Relaxed crystal structures

CaNiSnN2 (P4/nmm), relaxed in r2SCAN:
{"group": "P4/nmm", "origin": 2, "cell": {"a": 4.242, "c": 9.459}, "sites": [["Ca", "2c", 0.25, 0.25, 0.2767], ["Ni", "2a", 0.75, 0.25, 0], ["Sn", "2c", 0.25, 0.25, 0.8626], ["N", "4f", 0.75, 0.25, 0.439]]}

CaNiSnN2 (C2/m), relaxed in r2SCAN:
{"group": "C2/m", "cell": {"a": 12.641, "b": 3.248, "c": 6.682, "beta": 104.51}, "sites": [["Ca", "4i", 0.1455, 0, 0.5766], ["Sn", "4i", 0.1533, 0, 0.0835], ["Ni", "4i", 0.0007, 0.5, 0.2221], ["N", "4i", 0.1574, 0.5, 0.8628], ["N", "4i", 0.1559, 0.5, 0.3058]]}

CaNiSnN2 (R3m), relaxed in r2SCAN:
{"group": "R3m", "cell": {"a": 3.26, "c": 23.456}, "sites": [["Ca", "3a", 0, 0, 0], ["N", "3a", 0, 0, 0.7382], ["Sn", "3a", 0, 0, 0.4549], ["Ni", "3a", 0, 0, 0.5729], ["N", "3a", 0, 0, 0.2698]]}

CaNiSnN2 (R3m), no spin, relaxed in r2SCAN:
{"group": "R3m", "cell": {"a": 3.236, "c": 23.231}, "sites": [["Ca", "3a", 0, 0, 0], ["N", "3a", 0, 0, 0.7373], ["Sn", "3a", 0, 0, 0.4557], ["Ni", "3a", 0, 0, 0.5723], ["N", "3a", 0, 0, 0.2668]]}

CaNiSnN2 (Pm), relaxed in r2SCAN:
{"group": "Pm", "cell": {"a": 5.728, "b": 3.322, "c": 53.23, "beta": 90.11}, "sites": [["Ca", "1a", 0.6667, 0, 0.0386], ["Ca", "1b", 0.172, 0.5, 0.0425], ["Ca", "1a", 0.0061, 0, 0.1441], ["Ca", "1b", 0.5061, 0.5, 0.1442], ["Ca", "1a", 0.3406, 0, 0.2476], ["Ca", "1b", 0.8406, 0.5, 0.2476], ["Ca", "1a", 0.675, 0, 0.3511], ["Ca", "1b", 0.175, 0.5, 0.3511], ["Ca", "1a", 0.0094, 0, 0.4546], ["Ca", "1b", 0.5094, 0.5, 0.4546], ["Ca", "1a", 0.3438, 0, 0.558], ["Ca", "1b", 0.8438, 0.5, 0.558], ["Ca", "1a", 0.6781, 0, 0.6615], ["Ca", "1b", 0.1782, 0.5, 0.6615], ["Ca", "1a", 0.0118, 0, 0.7648], ["Ca", "1b", 0.5134, 0.5, 0.7652], ["Sn", "1a", 0.3403, 0, 0.0926], ["Sn", "1b", 0.8374, 0.5, 0.0923], ["Sn", "1a", 0.6734, 0, 0.1959], ["Sn", "1b", 0.1733, 0.5, 0.1959], ["Sn", "1a", 0.0078, 0, 0.2994], ["Sn", "1b", 0.5078, 0.5, 0.2994], ["Sn", "1a", 0.3422, 0, 0.4029], ["Sn", "1b", 0.8422, 0.5, 0.4029], ["Sn", "1a", 0.6766, 0, 0.5063], ["Sn", "1b", 0.1766, 0.5, 0.5063], ["Sn", "1a", 0.011, 0, 0.6098], ["Sn", "1b", 0.511, 0.5, 0.6098], ["Sn", "1a", 0.3454, 0, 0.7133], ["Sn", "1b", 0.8453, 0.5, 0.7132], ["Sn", "1a", 0.6757, 0, 0.8191], ["Sn", "1b", 0.1783, 0.5, 0.8159], ["N", "1a", 0.3353, 0, 0.0106], ["N", "1b", 0.8575, 0.5, 0.0105], ["N", "1a", 0.6715, 0, 0.115], ["N", "1b", 0.173, 0.5, 0.115], ["N", "1a", 0.0066, 0, 0.2185], ["N", "1b", 0.5067, 0.5, 0.2185], ["N", "1a", 0.3411, 0, 0.322], ["N", "1b", 0.8411, 0.5, 0.322], ["N", "1a", 0.6755, 0, 0.4254], ["N", "1b", 0.1755, 0.5, 0.4254], ["N", "1a", 0.0099, 0, 0.5289], ["N", "1b", 0.5099, 0.5, 0.5289], ["N", "1a", 0.3443, 0, 0.6324], ["N", "1b", 0.8442, 0.5, 0.6324], ["N", "1a", 0.6789, 0, 0.7359], ["N", "1b", 0.1783, 0.5, 0.7359], ["N", "1a", 0.0036, 0, 0.0702], ["N", "1b", 0.5078, 0.5, 0.0697], ["N", "1a", 0.3399, 0, 0.1734], ["N", "1b", 0.8402, 0.5, 0.1734], ["N", "1a", 0.6745, 0, 0.2769], ["N", "1b", 0.1745, 0.5, 0.2769], ["N", "1a", 0.0089, 0, 0.3804], ["N", "1b", 0.5089, 0.5, 0.3804], ["N", "1a", 0.3433, 0, 0.4838], ["N", "1b", 0.8433, 0.5, 0.4838], ["N", "1a", 0.6777, 0, 0.5873], ["N", "1b", 0.1777, 0.5, 0.5873], ["N", "1a", 0.0121, 0, 0.6908], ["N", "1b", 0.512, 0.5, 0.6908], ["N", "1a", 0.3438, 0, 0.7929], ["N", "1b", 0.8491, 0.5, 0.7953], ["Ni", "1a", 0.0027, 0, 1.0016], ["Ni", "1b", 0.2849, 0.5, 0.992], ["Ni", "1a", 0.5613, 0, 0.9823], ["Ni", "1b", 0.8595, 0.5, 0.9731], ["Ni", "1a", 0.1693, 0, 0.9593], ["Ni", "1b", 0.4717, 0.5, 0.9497], ["Ni", "1a", 0.7706, 0, 0.9408], ["Ni", "1b", 0.0649, 0.5, 0.9292], ["Ni", "1a", 0.3683, 0, 0.9188], ["Ni", "1b", 0.6725, 0.5, 0.909], ["Ni", "1a", -0.0306, 0, 0.8977], ["Ni", "1b", 0.2675, 0.5, 0.8877], ["Ni", "1a", 0.5785, 0, 0.8784], ["Ni", "1b", 0.8769, 0.5, 0.866], ["Ni", "1a", 0.1694, 0, 0.8549], ["Ni", "1b", 0.4867, 0.5, 0.8489]]}

CaNiSnN2 (P21/m), relaxed in r2SCAN:
{"group": "P2_1/m", "cell": {"a": 5.786, "b": 3.334, "c": 52.555, "beta": 88.9}, "sites": [["Ni", "2e", 0.8489, 0.25, 0.007], ["Ni", "2e", 0.5586, 0.75, 0.0167], ["Ni", "2e", 0.9255, 0.75, 0.0403], ["Ni", "2e", 0.6369, 0.25, 0.0505], ["Ni", "2e", 0.299, 0.75, 0.0695], ["Ni", "2e", 0.0089, 0.25, 0.0741], ["Ni", "2e", 0.7477, 0.75, 0.0841], ["Ni", "2e", 0.4853, 0.25, 0.0958], ["Sn", "2e", 0.2462, 0.25, 0.0302], ["Sn", "2e", 0.805, 0.25, 0.1868], ["Sn", "2e", 0.3013, 0.75, 0.1863], ["Sn", "2e", 0.119, 0.25, 0.291], ["Sn", "2e", 0.6188, 0.75, 0.291], ["Sn", "2e", 0.4345, 0.25, 0.3955], ["Sn", "2e", 0.9344, 0.75, 0.3955], ["Sn", "2e", 0.75, 0.25, 0.5], ["Ca", "2e", 0.1382, 0.25, 0.1318], ["Ca", "2e", 0.6455, 0.75, 0.1365], ["Ca", "2e", 0.4611, 0.25, 0.2387], ["Ca", "2e", 0.9611, 0.75, 0.2389], ["Ca", "2e", 0.7767, 0.25, 0.3433], ["Ca", "2e", 0.2767, 0.75, 0.3433], ["Ca", "2e", 0.0922, 0.25, 0.4478], ["Ca", "2e", 0.5922, 0.75, 0.4478], ["N", "2e", 0.8054, 0.25, 0.1035], ["N", "2e", 0.3492, 0.75, 0.1045], ["N", "2e", 0.471, 0.25, 0.1642], ["N", "2e", 0.9769, 0.75, 0.1634], ["N", "2e", 0.1316, 0.25, 0.2093], ["N", "2e", 0.6343, 0.75, 0.2093], ["N", "2e", 0.7891, 0.25, 0.2683], ["N", "2e", 0.2896, 0.75, 0.2683], ["N", "2e", 0.4484, 0.25, 0.3138], ["N", "2e", 0.9486, 0.75, 0.3138], ["N", "2e", 0.1048, 0.25, 0.3728], ["N", "2e", 0.6049, 0.75, 0.3728], ["N", "2e", 0.764, 0.25, 0.4183], ["N", "2e", 0.264, 0.75, 0.4183], ["N", "2e", 0.4204, 0.25, 0.4773], ["N", "2e", 0.9204, 0.75, 0.4773]]}

CaNiSnN2 (P21/m), relaxed in r2SCAN:
{"group": "P2_1/m", "cell": {"a": 6.73, "b": 3.318, "c": 45.484, "beta": 88.72}, "sites": [["Ni", "2e", -0.0016, 0.25, 0.0199], ["Ni", "2e", 0.2473, 0.75, 0.0203], ["Ni", "2e", 0.4956, 0.25, 0.0203], ["Ni", "2e", 0.7469, 0.75, 0.0198], ["Ni", "2e", -0.009, 0.75, 0.0673], ["Ni", "2e", 0.2405, 0.25, 0.0569], ["Ni", "2e", 0.4899, 0.75, 0.067], ["Ni", "2e", 0.7429, 0.25, 0.0551], ["Sn", "2e", 0.2298, 0.25, 0.1125], ["Sn", "2e", 0.4695, 0.75, 0.1645], ["Sn", "2e", 0.7051, 0.25, 0.2159], ["Sn", "2e", 0.9402, 0.75, 0.2676], ["Sn", "2e", 0.1757, 0.25, 0.3192], ["Sn", "2e", 0.4112, 0.75, 0.3709], ["Sn", "2e", 0.6467, 0.25, 0.4225], ["Sn", "2e", 0.8822, 0.75, 0.4742], ["Ca", "2e", 0.726, 0.25, 0.1122], ["Ca", "2e", -0.0308, 0.75, 0.1636], ["Ca", "2e", 0.2039, 0.25, 0.2158], ["Ca", "2e", 0.4401, 0.75, 0.2675], ["Ca", "2e", 0.6757, 0.25, 0.3192], ["Ca", "2e", 0.9112, 0.75, 0.3709], ["Ca", "2e", 0.1467, 0.25, 0.4225], ["Ca", "2e", 0.3822, 0.75, 0.4742], ["N", "2e", 0.0024, 0.75, 0.1107], ["N", "2e", 0.4562, 0.75, 0.1138], ["N", "2e", 0.244, 0.25, 0.1621], ["N", "2e", 0.6962, 0.25, 0.1664], ["N", "2e", 0.4771, 0.75, 0.2137], ["N", "2e", -0.0678, 0.75, 0.218], ["N", "2e", 0.7125, 0.25, 0.2653], ["N", "2e", 0.1679, 0.25, 0.2698], ["N", "2e", 0.9479, 0.75, 0.317], ["N", "2e", 0.4035, 0.75, 0.3214], ["N", "2e", 0.1834, 0.25, 0.3686], ["N", "2e", 0.639, 0.25, 0.3731], ["N", "2e", 0.4189, 0.75, 0.4203], ["N", "2e", 0.8745, 0.75, 0.4247], ["N", "2e", 0.6544, 0.25, 0.4719], ["N", "2e", 0.11, 0.25, 0.4764]]}

CaNiSnN2 (P21/m), relaxed in r2SCAN:
{"group": "P2_1/m", "cell": {"a": 4.166, "b": 4.525, "c": 8.402, "beta": 96.88}, "sites": [["Ca", "2e", 0.2093, 0.25, 0.1556], ["Ni", "2e", 0.304, 0.25, 0.6788], ["Sn", "2e", 0.7583, 0.25, 0.4911], ["N", "2e", 0.507, 0.25, 0.8715], ["N", "2e", 0.7257, 0.25, 0.9795]]}
